Relaxed point defects in BiSb4Sc5 (I4/m)

Each is one defect in a periodic cell, named by the atoms that it adds and removes. Nearby atoms may have rearranged, and its site needn't be the most stable one. Unless it was free, the lattice is the bulk crystal's, which may come from another functional.

One interstitial H atom (Bi4HSb16Sc20), relaxed in r2SCAN+rVV10 with the lattice free:
41
Lattice="-0.0285 -9.3302 5.887 9.2905 0.0285 5.8869 -9.2905 -0.0285 5.887" pbc="T T T"
Sb 0.928 -2.781 2.945
Sb -2.79 -0.958 2.946
Sc -0.925 -6.428 5.891
Sb 1.858 -5.589 5.891
Sc -4.661 -4.632 5.891
Sc 4.64 -4.645 5.891
Sb -1.882 -3.699 5.891
Sc 0.918 -2.83 5.891
Sb -5.608 -1.862 5.891
Sb 3.683 -1.871 5.891
Sc 6.437 -0.988 5.891
Sc -2.841 -0.94 5.891
Bi -0.013 -0.009 5.891
Sc -0.035 -9.324 8.834
Sb 2.757 -8.364 8.84
Sc 5.565 -7.491 8.8
Sb -0.964 -6.533 8.834
Sc -7.496 -5.615 8.849
Sc 1.794 -5.587 8.82
Bi -4.663 -4.686 8.829
Bi 4.627 -4.657 8.84
Sc -1.833 -3.728 8.835
Sc 7.457 -3.699 8.833
Sb 0.928 -2.781 8.837
Sc -5.593 -1.841 8.833
Sc 3.697 -1.812 8.835
Sb -2.79 -0.957 8.836
Sc -3.725 -7.52 8.869
Bi 9.214 -9.267 11.778
Sc -6.516 -8.4 11.778
Sc 2.776 -8.404 11.778
Sb -3.741 -7.47 11.778
Sb 5.625 -7.472 11.778
H 3.854 -6.579 11.777
Sc -0.97 -6.526 11.778
Sb 1.811 -5.58 11.777
Sb -1.858 -3.748 11.778
Sc 0.924 -2.792 11.778
Sc -0.035 -9.323 14.721
Sb 2.757 -8.364 14.716
Sb -0.964 -6.533 14.722
